Relaxed structures: Fd-3m PrMg2(111) on R3m InSe(0001)

3 cells of PrMg2(111) on 7 of InSe(0001), with [1-21] along [41-50]; the film is strained by +0.0% and +0.0% in the plane and +0.1% along its normal. The learned potential PET-MAD placed the film on the substrate, for up to three pairs of terminations. DFT then relaxed up to 6 Å on each side of the interface, with the rest of the substrate held and the rest of the film rigid, and the same atoms of each slab alone.

The interface (42 In, 36 Mg, 18 Pr and 42 Se atoms), relaxed in r2SCAN+rVV10:
138
Lattice="-2.011 10.4495 0 -8.044 -6.9663 0 0 0 51.2" pbc="T T F"
Se -8.039 -6.96 6.875
Se -6.028 -3.477 6.875
Se -8.039 0.006 6.875
Se -4.017 0.006 6.875
Se -6.028 3.489 6.875
Se -2.006 3.489 6.875
Se -4.017 6.972 6.875
In -8.039 -4.638 8.148
In -6.028 -1.155 8.148
In -2.006 -1.155 8.148
In -8.039 2.328 8.148
In -4.017 2.328 8.148
In -6.028 5.812 8.148
In -2.006 5.812 8.148
In -8.044 -4.644 10.944
In -6.033 -1.161 10.944
In -2.011 -1.161 10.944
In -8.044 2.322 10.944
In -4.022 2.322 10.944
In -6.033 5.805 10.944
In -2.011 5.805 10.944
Se -6.033 -3.483 12.214
Se -8.044 0 12.214
Se -4.022 0 12.214
Se 0 0 12.214
Se -6.033 3.483 12.214
Se -2.011 3.483 12.214
Se -4.022 6.966 12.214
Se -8.044 -4.644 15.318
Se -6.033 -1.161 15.318
Se -2.011 -1.161 15.318
Se -8.044 2.322 15.318
Se -4.022 2.322 15.318
Se -6.033 5.805 15.318
Se -2.011 5.805 15.318
In -8.044 -2.322 16.588
In -4.022 -2.322 16.588
In -6.033 1.161 16.588
In -2.011 1.161 16.588
In -8.044 4.644 16.588
In -4.022 4.644 16.588
In -2.011 8.127 16.588
In -8.044 -2.322 19.376
In -4.022 -2.322 19.376
In -6.033 1.161 19.376
In -2.011 1.161 19.376
In -8.044 4.644 19.376
In -4.022 4.644 19.376
In -2.011 8.127 19.376
Se -8.044 -4.644 20.647
Se -6.033 -1.161 20.647
Se -2.011 -1.161 20.647
Se -8.044 2.322 20.647
Se -4.022 2.322 20.647
Se -6.033 5.805 20.647
Se -2.011 5.805 20.647
Se -8.044 -2.322 23.751
Se -4.022 -2.322 23.751
Se -6.033 1.161 23.751
Se -2.011 1.161 23.751
Se -8.044 4.644 23.751
Se -4.022 4.644 23.751
Se -2.011 8.127 23.751
In -7.996 -0.022 24.892
In -3.987 0.051 25.036
In -4.063 6.914 25.035
In -6.012 -3.452 25.086
In -0.007 0.037 25.056
In -6.072 3.481 25.064
In -2.007 3.512 25.133
In -2.138 8.248 27.276
Se -7.396 -0.537 27.388
In -4.646 -0.819 27.629
In -5.221 7.104 27.731
In -6.109 -4.487 27.76
In -0.588 1.123 27.757
In -2.88 2.906 27.826
In -5.541 4.036 27.785
Se -4.794 0.614 29.941
Se -7.149 2.975 29.915
Pr -8.576 0.099 30.01
Se -1.269 3.998 30.005
Se -2.598 9.653 29.951
Se -6.053 -2.799 30.067
Se -3.601 6.56 30.064
Pr -6.238 5.611 30.838
Pr -2.211 1.368 30.883
Mg -4.862 -1.223 31.736
Mg -8.959 3.536 31.743
Mg -2.995 4.669 31.793
Pr -5.734 2.175 32.41
Pr -7.642 -3.318 32.495
Pr -3.508 8.175 32.516
Mg -4.54 -2.893 34.228
Mg -3.569 -0.014 34.227
Mg -0.579 0.672 34.221
Mg -8.628 1.762 34.242
Mg -2.643 2.889 34.206
Mg -7.62 4.676 34.184
Mg -4.647 5.187 34.217
Mg -6.608 -0.583 34.269
Mg -1.619 5.836 34.28
Pr -7.616 -3.462 36.2
Pr -5.618 2.308 36.191
Pr -3.565 8.14 36.204
Mg -8.319 0.013 36.743
Mg -2.286 1.174 36.743
Mg -6.308 5.819 36.743
Pr -4.967 -1.148 37.37
Pr -8.989 3.496 37.37
Pr -2.956 4.658 37.37
Mg -5.973 -4.05 39.252
Mg -7.984 -1.728 39.252
Mg -1.951 -0.567 39.252
Mg -6.978 1.174 39.252
Mg -3.962 1.755 39.252
Mg -0.945 2.336 39.252
Mg -5.973 4.077 39.252
Mg -4.967 6.98 39.252
Mg -1.951 7.56 39.252
Pr -4.969 -1.141 41.196
Pr -8.991 3.504 41.196
Pr -2.958 4.665 41.196
Mg -7.643 -3.466 41.744
Mg -5.632 2.339 41.744
Mg -3.621 8.144 41.744
Pr -8.311 0.023 42.397
Pr -2.278 1.184 42.397
Pr -6.3 5.828 42.397
Mg -7.308 -5.195 44.211
Mg -6.306 -2.306 44.209
Mg -3.275 -1.721 44.206
Mg -5.297 0.61 44.211
Mg -7.297 2.923 44.206
Mg -4.295 3.499 44.209
Mg -1.264 4.084 44.206
Mg -3.286 6.415 44.211
Mg -2.284 9.304 44.209

The strained slab of Fd-3m PrMg2(111) alone (36 Mg and 18 Pr atoms), relaxed in r2SCAN+rVV10:
54
Lattice="-2.011 10.4495 0 -8.044 -6.9663 0 0 0 26.88" pbc="T T F"
Pr -8.289 -0.019 6.971
Pr -2.256 1.142 6.971
Pr -6.278 5.786 6.971
Mg -4.939 -1.178 7.301
Mg -8.961 3.466 7.301
Mg -2.928 4.627 7.301
Pr -7.62 -3.503 8.068
Pr -5.609 2.302 8.068
Pr -3.598 8.108 8.068
Mg -4.601 -2.919 9.915
Mg -6.613 -0.598 9.922
Mg -3.594 -0.018 9.918
Mg -0.58 0.563 9.922
Mg -8.623 1.726 9.915
Mg -2.59 2.887 9.915
Mg -7.616 4.626 9.918
Mg -4.602 5.207 9.922
Mg -1.583 5.787 9.918
Pr -7.62 -3.498 11.815
Pr -5.609 2.308 11.815
Pr -3.598 8.113 11.815
Mg -8.289 -0.015 12.44
Mg -2.256 1.146 12.44
Mg -6.278 5.791 12.44
Pr -4.937 -1.176 13.068
Pr -8.959 3.468 13.068
Pr -2.926 4.63 13.068
Mg -5.943 -4.078 14.95
Mg -7.954 -1.756 14.95
Mg -1.921 -0.595 14.95
Mg -6.948 1.146 14.95
Mg -3.932 1.727 14.95
Mg -0.915 2.307 14.95
Mg -5.943 4.049 14.95
Mg -4.937 6.952 14.95
Mg -1.921 7.532 14.95
Pr -4.939 -1.169 16.894
Pr -8.961 3.475 16.894
Pr -2.928 4.637 16.894
Mg -7.613 -3.495 17.441
Mg -5.602 2.311 17.441
Mg -3.591 8.116 17.441
Pr -8.281 -0.005 18.095
Pr -2.248 1.156 18.095
Pr -6.27 5.8 18.095
Mg -7.278 -5.223 19.909
Mg -6.276 -2.334 19.907
Mg -3.246 -1.749 19.904
Mg -5.267 0.582 19.909
Mg -7.268 2.895 19.904
Mg -4.265 3.471 19.907
Mg -1.234 4.056 19.904
Mg -3.256 6.387 19.909
Mg -2.254 9.276 19.907

The interface (42 In, 36 Mg, 18 Pr and 42 Se atoms), relaxed in r2SCAN+rVV10:
138
Lattice="-2.011 10.4495 0 -8.044 -6.9663 0 0 0 51.2" pbc="T T F"
Se -8.039 -6.96 6.832
Se -6.028 -3.477 6.832
Se -8.039 0.006 6.832
Se -4.017 0.006 6.832
Se -6.028 3.489 6.832
Se -2.006 3.489 6.832
Se -4.017 6.972 6.832
In -8.039 -4.638 8.106
In -6.028 -1.155 8.106
In -2.006 -1.155 8.106
In -8.039 2.328 8.106
In -4.017 2.328 8.106
In -6.028 5.812 8.106
In -2.006 5.812 8.106
In -8.044 -4.644 10.901
In -6.033 -1.161 10.901
In -2.011 -1.161 10.901
In -8.044 2.322 10.901
In -4.022 2.322 10.901
In -6.033 5.805 10.901
In -2.011 5.805 10.901
Se -6.033 -3.483 12.172
Se -8.044 0 12.172
Se -4.022 0 12.172
Se 0 0 12.172
Se -6.033 3.483 12.172
Se -2.011 3.483 12.172
Se -4.022 6.966 12.172
Se -8.044 -4.644 15.276
Se -6.033 -1.161 15.276
Se -2.011 -1.161 15.276
Se -8.044 2.322 15.276
Se -4.022 2.322 15.276
Se -6.033 5.805 15.276
Se -2.011 5.805 15.276
In -8.044 -2.322 16.546
In -4.022 -2.322 16.546
In -6.033 1.161 16.546
In -2.011 1.161 16.546
In -8.044 4.644 16.546
In -4.022 4.644 16.546
In -2.011 8.127 16.546
In -8.044 -2.322 19.333
In -4.022 -2.322 19.333
In -6.033 1.161 19.333
In -2.011 1.161 19.333
In -8.044 4.644 19.333
In -4.022 4.644 19.333
In -2.011 8.127 19.333
Se -8.044 -4.644 20.604
Se -6.033 -1.161 20.604
Se -2.011 -1.161 20.604
Se -8.044 2.322 20.604
Se -4.022 2.322 20.604
Se -6.033 5.805 20.604
Se -2.011 5.805 20.604
Se -8.044 -2.322 23.708
Se -4.022 -2.322 23.708
Se -6.033 1.161 23.708
Se -2.011 1.161 23.708
Se -8.044 4.644 23.708
Se -4.022 4.644 23.708
Se -2.011 8.127 23.708
In -6.033 3.483 24.939
In -8.044 -6.95 25.043
In -6.013 -3.479 24.96
In -3.981 -0.001 24.97
In -2.039 3.481 24.952
In -4.048 6.953 24.966
In -8.063 -0.063 25.07
In -3.889 7.731 27.632
In -6.61 -3.175 27.692
In -4.593 0.374 27.692
In -9.642 2.484 27.672
In -1.471 3.887 27.672
In -7.471 0.651 27.831
In -5.96 3.849 27.901
Se -4.274 -2.086 28.84
Se -3.724 5.338 28.965
Se -8.297 4.937 29.085
Se -2.386 1.808 29.237
Se -7.991 -1.201 30.053
Se -5.798 2.638 30.448
Se -2.595 9.286 30.505
Mg -0.471 1.514 31.047
Mg -2.509 4.016 31.032
Mg -4.477 -1.759 31.447
Mg -3.689 1.168 31.421
Mg -8.286 2.992 31.371
Mg -4.574 6.227 31.384
Mg -1.681 7.033 31.449
Mg -5.606 -4.601 31.476
Mg -6.537 0.405 31.505
Pr -7.72 -2.266 33.061
Pr -1.445 -1.205 33.307
Pr -5.613 3.44 33.351
Mg -2.163 2.299 33.746
Mg -4.182 -3.52 33.822
Mg -8.198 1.14 33.905
Pr -6.888 -5.789 34.438
Pr -4.826 -0.068 34.377
Pr -2.843 5.735 34.389
Mg -5.86 -2.932 36.336
Mg -2.843 -2.352 36.336
Mg -7.871 -0.61 36.336
Mg -1.838 0.551 36.336
Mg -6.865 2.292 36.336
Mg -3.849 2.873 36.336
Mg -0.832 3.453 36.336
Mg -5.86 5.195 36.336
Mg -1.838 8.678 36.336
Pr -6.865 -5.835 38.218
Pr -4.854 -0.03 38.218
Pr -2.843 5.775 38.218
Mg -7.536 -2.352 38.845
Mg -1.503 -1.191 38.845
Mg -5.525 3.453 38.845
Pr -4.184 -3.513 39.473
Pr -8.206 1.131 39.473
Pr -2.173 2.292 39.473
Mg -7.198 -4.093 41.366
Mg -6.191 -1.193 41.368
Mg -3.176 -0.609 41.373
Mg -0.158 -0.032 41.368
Mg -5.187 1.713 41.366
Mg -7.198 4.035 41.373
Mg -4.18 4.612 41.368
Mg -1.165 5.197 41.373
Mg -3.176 7.518 41.366
Pr -4.183 -3.516 43.218
Pr -8.205 1.128 43.218
Pr -2.172 2.289 43.218
Mg -6.859 -5.832 43.988
Mg -4.848 -0.027 43.988
Mg -2.837 5.779 43.988
Pr -7.524 -2.347 44.321
Pr -1.491 -1.186 44.321
Pr -5.513 3.459 44.321

The strained slab of Fd-3m PrMg2(111) alone (36 Mg and 18 Pr atoms), relaxed in r2SCAN+rVV10:
54
Lattice="-2.011 10.4495 0 -8.044 -6.9663 0 0 0 26.88" pbc="T T F"
Mg -6.556 0.563 6.943
Mg -0.523 1.724 6.943
Mg -4.545 6.368 6.943
Mg -5.529 -4.655 6.954
Mg -4.532 -1.776 6.955
Mg -3.518 1.15 6.954
Mg -8.554 2.868 6.955
Mg -2.521 4.029 6.955
Mg -1.507 6.955 6.954
Pr -7.543 -2.345 8.86
Pr -1.51 -1.184 8.86
Pr -5.532 3.46 8.86
Mg -4.191 -3.504 9.428
Mg -8.213 1.14 9.428
Mg -2.18 2.301 9.428
Pr -6.876 -5.823 9.935
Pr -4.865 -0.018 9.935
Pr -2.854 5.787 9.935
Mg -5.863 -2.921 11.927
Mg -2.846 -2.34 11.927
Mg -7.874 -0.599 11.927
Mg -1.841 0.562 11.927
Mg -6.868 2.304 11.927
Mg -3.852 2.884 11.927
Mg -0.835 3.465 11.927
Mg -5.863 5.206 11.927
Mg -1.841 8.69 11.927
Pr -6.868 -5.824 13.809
Pr -4.857 -0.018 13.809
Pr -2.846 5.787 13.809
Mg -7.538 -2.34 14.436
Mg -1.505 -1.179 14.436
Mg -5.527 3.465 14.436
Pr -4.187 -3.501 15.063
Pr -8.209 1.143 15.063
Pr -2.176 2.304 15.063
Mg -7.2 -4.081 16.957
Mg -6.194 -1.182 16.959
Mg -3.178 -0.597 16.964
Mg -0.161 -0.021 16.959
Mg -5.19 1.724 16.957
Mg -7.2 4.047 16.964
Mg -4.183 4.623 16.959
Mg -1.167 5.208 16.964
Mg -3.179 7.529 16.957
Pr -4.186 -3.505 18.808
Pr -8.208 1.14 18.808
Pr -2.175 2.301 18.808
Mg -6.862 -5.82 19.578
Mg -4.851 -0.015 19.578
Mg -2.84 5.79 19.578
Pr -7.527 -2.335 19.911
Pr -1.494 -1.174 19.911
Pr -5.516 3.47 19.911
